Relaxed structures from a DFT study of these cases:
- the sublimation Hf2(C5H12N3)6Cl2(s) → Hf2(C5H12N3)6Cl2(g) (C5H12N3 has SMILES CN(C)C(=[N-])N(C)C); molecular crystal, 1 formula unit per primitive cell
- the sublimation 1/2 Hf2(C5H12N3)6Cl2(s) → HfC15ClH36N9(g) (C5H12N3 has SMILES CN(C)C(=[N-])N(C)C); molecular crystal, 1 formula unit per primitive cell
- solid Hf2(C5H12N3)6Cl2 (C5H12N3 has SMILES CN(C)C(=[N-])N(C)C); molecular crystal, 1 formula unit per primitive cell
- gaseous Hf2(C5H12N3)6Cl2 (C5H12N3 has SMILES CN(C)C(=[N-])N(C)C); 1 formula unit per primitive cell
- gaseous HfC15ClH36N9, the monomer of Hf2(C5H12N3)6Cl2 (C5H12N3 has SMILES CN(C)C(=[N-])N(C)C); 1 formula unit per primitive cell

They can include metastable forms, forms that only their symmetry keeps from distorting, and reference structures, such as a clean host or a free molecule. Many lattices were held, and may come from another functional.

The crystal (Hf2(C5H12N3)6Cl2), relaxed in rev-vdW-DF2 with the lattice free:
{"group": "P-1", "cell": {"a": 10.309, "b": 11.197, "c": 12.109, "alpha": 100.13, "beta": 113.27, "gamma": 109.85}, "sites": [["C", "2i", 0.0323, 0.7024, 0.5124], ["C", "2i", 0.0673, 0.1715, 0.6851], ["C", "2i", 0.0859, 0.4976, 0.295], ["C", "2i", 0.1157, 0.8399, 0.2315], ["C", "2i", 0.1315, 0.3427, 0.1624], ["C", "2i", 0.2063, 0.8699, 0.458], ["C", "2i", 0.2165, 0.5304, 0.014], ["C", "2i", 0.2657, 0.9063, 0.6821], ["C", "2i", 0.2934, 0.1515, 0.9905], ["C", "2i", 0.2969, 0.594, 0.2456], ["C", "2i", 0.3305, 0.9774, 0.0745], ["C", "2i", 0.3882, 0.598, 0.7999], ["C", "2i", 0.4414, 0.2067, 0.2277], ["C", "2i", 0.4614, 0.5626, 0.6334], ["C", "2i", 0.4877, 0.686, 0.1754], ["Cl", "2i", 0.2335, 0.1683, 0.4578], ["H", "2i", 0.0089, 0.766, 0.1403], ["H", "2i", 0.0105, 0.281, 0.0795], ["H", "2i", 0.0342, 0.3537, 0.5916], ["H", "2i", 0.039, 0.5806, 0.7587], ["H", "2i", 0.0492, 0.2813, 0.4561], ["H", "2i", 0.0724, 0.1506, 0.5954], ["H", "2i", 0.0781, 0.0904, 0.723], ["H", "2i", 0.0797, 0.6398, 0.5611], ["H", "2i", 0.091, 0.5991, 0.3143], ["H", "2i", 0.1003, 0.4645, 0.9997], ["H", "2i", 0.1438, 0.4854, 0.3881], ["H", "2i", 0.145, 0.2936, 0.2354], ["H", "2i", 0.1462, 0.9433, 0.2274], ["H", "2i", 0.1639, 0.0898, 0.9492], ["H", "2i", 0.1686, 0.2703, 0.7558], ["H", "2i", 0.1928, 0.9244, 0.7235], ["H", "2i", 0.2017, 0.9216, 0.0395], ["H", "2i", 0.2084, 0.6171, 0.984], ["H", "2i", 0.2147, 0.8165, 0.2439], ["H", "2i", 0.2181, 0.3431, 0.1313], ["H", "2i", 0.2441, 0.4729, 0.9499], ["H", "2i", 0.2641, 0.5563, 0.7215], ["H", "2i", 0.3207, 0.2594, 0.0187], ["H", "2i", 0.3232, 0.1266, 0.9143], ["H", "2i", 0.3238, 0.8498, 0.7314], ["H", "2i", 0.3541, 0.5525, 0.5516], ["H", "2i", 0.3544, 0.9349, 0.9991], ["H", "2i", 0.3573, 0.0036, 0.6978], ["H", "2i", 0.3939, 0.9616, 0.1631], ["H", "2i", 0.4027, 0.5144, 0.8312], ["H", "2i", 0.4066, 0.6768, 0.8805], ["H", "2i", 0.4209, 0.2839, 0.7246], ["H", "2i", 0.4401, 0.3985, 0.3865], ["H", "2i", 0.4411, 0.4614, 0.6391], ["H", "2i", 0.475, 0.352, 0.8914], ["H", "2i", 0.4758, 0.7779, 0.161], ["Hf", "2i", 0.4767, 0.1389, 0.486], ["N", "2i", 0.0826, 0.829, 0.3364], ["N", "2i", 0.1597, 0.4819, 0.2172], ["N", "2i", 0.1641, 0.8308, 0.5451], ["N", "2i", 0.3389, 0.5794, 0.1481], ["N", "2i", 0.3556, 0.9407, 0.4887], ["N", "2i", 0.3758, 0.6999, 0.3483], ["N", "2i", 0.3807, 0.1218, 0.101], ["N", "2i", 0.4431, 0.1619, 0.3181], ["N", "2i", 0.4991, 0.6543, 0.755]]}

A free molecule (30 C, 2 Cl, 72 H, 2 Hf and 18 N atoms), relaxed in rev-vdW-DF2:
124
pbc="F F F"
H 5.415 1.342 -3.187
H 5.517 -0.213 -2.313
H 5.733 -0.173 -4.087
H 3.464 -1.655 -2.233
H 3.915 -1.927 -3.946
H 2.252 -1.394 -3.524
H 4.098 1.745 -5.177
H 4.495 3.429 -4.717
H 2.862 3.023 -5.329
H 1.571 3.673 -3.225
H 2.36 3.248 -1.681
H 3.162 4.389 -2.811
H -5.46 3.425 -3.131
H -5.628 1.67 -3.41
H -4.516 2.626 -4.431
H -4.822 0.772 -1.333
H -4.869 2.437 -0.681
H -3.346 1.473 -0.613
H -3.226 4.477 -3.549
H -2.442 4.544 -5.152
H -1.451 4.659 -3.665
H -0.069 2.61 -4.267
H -0.982 2.68 -5.813
H -0.963 1.176 -4.833
H -5.415 -1.342 3.187
H -5.517 0.213 2.313
H -5.733 0.173 4.087
H -3.464 1.655 2.233
H -3.915 1.927 3.946
H -2.252 1.394 3.524
H -4.098 -1.745 5.177
H -4.495 -3.429 4.717
H -2.862 -3.023 5.329
H -1.571 -3.673 3.225
H -2.36 -3.248 1.681
H -3.162 -4.389 2.811
H 4.822 -0.772 1.333
H 4.869 -2.437 0.681
H 3.346 -1.473 0.613
H 5.46 -3.425 3.131
H 5.628 -1.67 3.41
H 4.516 -2.626 4.431
H 3.226 -4.477 3.549
H 2.442 -4.544 5.152
H 1.451 -4.659 3.665
H 0.069 -2.61 4.267
H 0.982 -2.68 5.813
H 0.963 -1.176 4.833
H -0.129 5.2 -1.068
H 0.215 5.696 0.615
H 1.478 4.884 -0.359
H -1.76 2.497 0.769
H -1.925 4.272 0.983
H -1.956 3.549 -0.663
H 2.809 1.065 -0.149
H 4.023 2.148 0.608
H 3.011 1.071 1.635
H 1.465 4.322 2.112
H 2.799 3.307 2.683
H 3.101 4.52 1.393
H 0.129 -5.2 1.068
H -0.215 -5.696 -0.615
H -1.478 -4.884 0.359
H 1.76 -2.497 -0.769
H 1.925 -4.272 -0.983
H 1.956 -3.549 0.663
H -2.809 -1.065 0.149
H -4.023 -2.148 -0.608
H -3.011 -1.071 -1.635
H -1.465 -4.322 -2.112
H -2.799 -3.307 -2.683
H -3.101 -4.52 -1.393
Cl -0.424 -1.459 -3.41
Cl 0.424 1.459 3.41
N 1.752 0.832 -2.387
N -1.655 1.338 -2.266
N -1.752 -0.832 2.387
N 1.655 -1.338 2.266
C 2.839 1.078 -3.012
C -2.5 2.045 -2.911
C -2.839 -1.078 3.012
C 2.5 -2.045 2.911
C 0.743 2.506 0.435
C -0.743 -2.506 -0.435
N 3.74 0.086 -3.426
N 3.269 2.379 -3.348
N -3.82 2.234 -2.493
N -2.201 2.718 -4.123
N -3.74 -0.086 3.426
N -3.269 -2.379 3.348
N 3.82 -2.234 2.493
N 2.201 -2.718 4.123
N -0.065 3.611 0.293
N 2.041 2.767 0.808
N 0.065 -3.611 -0.293
N -2.041 -2.767 -0.808
N 0.299 1.285 0.216
N -0.299 -1.285 -0.216
C 5.174 0.275 -3.249
C 3.314 -1.294 -3.273
C 3.707 2.656 -4.711
C 2.547 3.477 -2.736
C -4.908 2.51 -3.415
C -4.235 1.703 -1.21
C -2.342 4.171 -4.12
C -0.986 2.272 -4.79
C -5.174 -0.275 3.249
C -3.314 1.294 3.273
C -3.707 -2.656 4.711
C -2.547 -3.477 2.736
C 4.235 -1.703 1.21
C 4.908 -2.51 3.415
C 2.342 -4.171 4.12
C 0.986 -2.272 4.79
C 0.406 4.914 -0.142
C -1.508 3.474 0.343
C 3.024 1.696 0.723
C 2.37 3.795 1.792
C -0.406 -4.914 0.142
C 1.508 -3.474 -0.343
C -3.024 -1.696 -0.723
C -2.37 -3.795 -1.792
Hf -0.05 0.304 -1.665
Hf 0.05 -0.304 1.665

A free molecule (30 C, 2 Cl, 72 H, 2 Hf and 18 N atoms), relaxed in rev-vdW-DF2:
124
pbc="F F F"
H 1.951 -1.081 -3.875
H 3.577 -1.656 -4.377
H 3.153 -1.56 -2.64
H 5.502 -0.029 -4.304
H 5.271 -0.228 -2.542
H 5.272 1.408 -3.261
H 2.818 3.471 -5.167
H 3.973 2.11 -5.17
H 4.472 3.702 -4.523
H 1.57 3.956 -3.005
H 2.315 3.3 -1.521
H 3.198 4.515 -2.505
H -5.559 3.921 -2.228
H -5.813 2.231 -2.744
H -4.752 3.301 -3.706
H -4.886 1.023 -0.896
H -4.795 2.57 -0.001
H -3.32 1.554 -0.219
H -3.335 4.97 -2.664
H -2.685 5.265 -4.3
H -1.571 5.134 -2.905
H -0.305 3.177 -3.906
H -1.329 3.497 -5.348
H -1.281 1.861 -4.609
H -5.287 -1.674 3.244
H -5.41 -0.001 2.632
H -5.471 -0.31 4.391
H -3.603 1.421 4.302
H -2.003 0.896 3.678
H -3.301 1.365 2.537
H -3.881 -2.374 5.073
H -4.273 -4.011 4.467
H -2.608 -3.622 4.996
H -1.497 -4.043 2.723
H -2.427 -3.485 1.306
H -3.118 -4.739 2.388
H 4.881 -4.477 1.764
H 5.679 -3.315 2.858
H 4.226 -4.209 3.408
H 5.15 -1.705 0.724
H 4.201 -3.022 -0.024
H 3.392 -1.482 0.39
H 0.459 -3.315 3.805
H 1.148 -3.277 5.461
H 0.69 -1.749 4.628
H 4.392 -1.956 4.375
H 3.052 -1.117 5.203
H 3.569 -2.745 5.75
H 0.007 5.196 -0.42
H 0.509 5.436 1.279
H 1.651 4.731 0.095
H -1.647 4.039 1.649
H -1.856 3.581 -0.077
H -1.587 2.314 1.155
H 2.81 0.85 -0.297
H 4.139 1.796 0.45
H 3.186 0.652 1.454
H 1.806 3.834 2.456
H 3.132 2.706 2.777
H 3.391 4.073 1.64
H -0.131 -5.369 0.258
H -0.552 -5.625 -1.461
H -1.747 -4.904 -0.341
H 1.553 -2.514 -1.273
H 1.646 -4.264 -1.672
H 1.728 -3.702 0.041
H -1.815 -4.012 -2.709
H -3.123 -2.874 -3.07
H -3.429 -4.247 -1.952
H -2.918 -1.072 0.06
H -4.211 -1.99 -0.781
H -3.207 -0.806 -1.691
Cl -0.752 -0.991 -3.663
Cl 0.691 0.885 3.409
N 1.597 1.018 -2.463
N -1.773 1.64 -2.006
N -1.667 -1.194 2.267
N 1.604 -1.897 1.895
C 2.684 1.275 -3.081
C -2.642 2.456 -2.464
C -2.726 -1.472 2.925
C 2.567 -2.396 2.577
C 0.877 2.288 0.618
C -0.943 -2.471 -0.838
N 3.524 0.289 -3.627
N 3.183 2.58 -3.276
N -3.917 2.608 -1.913
N -2.416 3.3 -3.581
N -3.554 -0.509 3.512
N -3.185 -2.792 3.126
N 3.82 -2.683 2.032
N 2.467 -2.724 3.945
N 0.111 3.429 0.695
N 2.212 2.454 0.913
N -0.175 -3.613 -0.88
N -2.268 -2.639 -1.172
N 0.367 1.124 0.272
N -0.445 -1.303 -0.49
C 3.019 -1.072 -3.628
C 4.965 0.37 -3.427
C 3.639 2.983 -4.601
C 2.527 3.641 -2.54
C -5.065 3.045 -2.688
C -4.246 1.904 -0.69
C -2.511 4.738 -3.349
C -1.268 2.939 -4.4
C -5.004 -0.636 3.446
C -3.085 0.864 3.505
C -3.507 -3.219 4.485
C -2.516 -3.817 2.347
C 4.696 -3.719 2.548
C 4.159 -2.195 0.712
C 1.115 -2.76 4.488
C 3.422 -2.105 4.865
C 0.602 4.764 0.407
C -1.327 3.335 0.86
C 3.135 1.37 0.613
C 2.66 3.326 1.996
C -0.684 -4.944 -0.6
C 1.271 -3.52 -0.947
C -2.682 -3.5 -2.277
C -3.201 -1.56 -0.881
Hf -0.186 0.46 -1.701
Hf 0.1 -0.649 1.491

A free molecule (15 C, 1 Cl, 36 H, 1 Hf and 9 N atoms), relaxed in rev-vdW-DF2:
62
pbc="F F F"
H -2.504 -1.754 4.559
H -1.362 -3.105 4.789
H -1.346 -1.722 5.924
H 0.96 -2.839 3.706
H 1.088 -1.89 5.227
H 1.547 -1.16 3.654
H -1.945 0.554 4.624
H -3.585 0.675 3.919
H -2.276 1.75 3.341
H -2.165 0.949 0.934
H -2.453 -0.79 0.683
H -3.73 0.227 1.436
H 5.435 3.095 -1.041
H 5.551 1.94 0.32
H 4.391 3.292 0.399
H 4.727 -0.212 -0.823
H 5.193 0.846 -2.199
H 3.577 0.066 -2.154
H 2.902 3.936 -1.34
H 2.222 4.887 0.014
H 1.135 4.118 -1.18
H -0.074 2.513 0.37
H 0.695 3.602 1.572
H 0.908 1.819 1.683
H -3.652 0.492 -2.421
H -3.32 0.601 -4.176
H -3.601 -0.992 -3.41
H -0.004 0.969 -2.51
H -1.335 1.892 -3.293
H -1.448 1.411 -1.567
H -1.474 -3.645 -1.286
H -2.01 -4.536 -2.748
H -0.297 -4.021 -2.568
H -1.874 -1.603 -4.926
H -0.965 -3.137 -4.894
H -2.748 -3.155 -4.749
Cl 2.335 -3.123 0.101
N -0.131 -1.026 1.716
N 1.963 0.464 -0.205
N -0.385 -1.329 -1.468
C -0.88 -0.881 2.745
C 2.572 1.588 -0.293
C -1.219 -1.322 -2.44
N -0.513 -1.326 4.017
N -2.138 -0.262 2.69
N 3.828 1.722 -0.889
N 2.035 2.786 0.2
N -1.715 -0.139 -3.01
N -1.714 -2.491 -3.022
C -1.484 -2.006 4.868
C 0.843 -1.835 4.155
C -2.505 0.725 3.699
C -2.646 0.047 1.365
C 4.851 2.561 -0.273
C 4.36 0.539 -1.548
C 2.082 3.994 -0.617
C 0.827 2.671 0.997
C -3.144 -0.006 -3.272
C -1.092 1.098 -2.57
C -1.349 -3.74 -2.372
C -1.837 -2.598 -4.472
Hf 0.893 -1.181 0.033

A free molecule (15 C, 1 Cl, 36 H, 1 Hf and 9 N atoms), relaxed in rev-vdW-DF2:
62
pbc="F F F"
H 2.064 -3.682 -2.955
H 2.267 -1.982 -3.457
H 3.668 -2.899 -2.827
H 2.125 -0.203 -1.658
H 3.756 -0.867 -1.31
H 2.525 -0.737 -0.006
H 2.817 -4.62 -0.9
H 1.714 -5.906 -1.48
H 1.803 -5.514 0.263
H -0.576 -4.591 0.652
H -1.302 -3.843 -0.79
H -0.72 -5.538 -0.87
H -5.698 1.997 -2.062
H -5.53 0.225 -1.882
H -4.487 1.103 -3.031
H -4.695 0.086 0.55
H -5.43 1.723 0.448
H -3.765 1.507 1.08
H -3.299 3.11 -2.565
H -2.512 2.653 -4.106
H -1.544 3.359 -2.776
H -0.017 1.382 -2.333
H -0.705 0.89 -3.916
H -0.761 -0.228 -2.508
H 3.703 2.438 1.061
H 3.275 3.971 1.877
H 3.522 2.48 2.836
H 0.085 2.673 0.44
H 1.408 3.861 0.169
H 1.604 2.146 -0.327
H 1.386 -0.767 3.814
H 1.789 0.015 5.377
H 0.119 0.096 4.717
H 1.683 3.41 4.025
H 0.699 2.554 5.241
H 2.484 2.457 5.312
Cl -2.188 -1.836 2.495
N 0.283 -1.931 -0.129
N -1.944 0.384 -0.336
N 0.407 0.589 1.866
C 1.057 -2.73 -0.765
C -2.646 0.994 -1.218
C 1.185 1.435 2.432
N 2.254 -2.312 -1.364
N 0.778 -4.089 -0.92
N -3.976 1.361 -1.003
N -2.145 1.348 -2.479
N 1.707 2.553 1.765
N 1.584 1.322 3.765
C 2.581 -2.747 -2.718
C 2.685 -0.957 -1.068
C 1.835 -5.082 -0.757
C -0.524 -4.538 -0.452
C -4.972 1.167 -2.051
C -4.494 1.154 0.341
C -2.393 2.684 -3.01
C -0.837 0.82 -2.825
C 3.123 2.879 1.897
C 1.172 2.82 0.441
C 1.194 0.101 4.455
C 1.62 2.498 4.627
Hf -0.803 -0.646 0.907
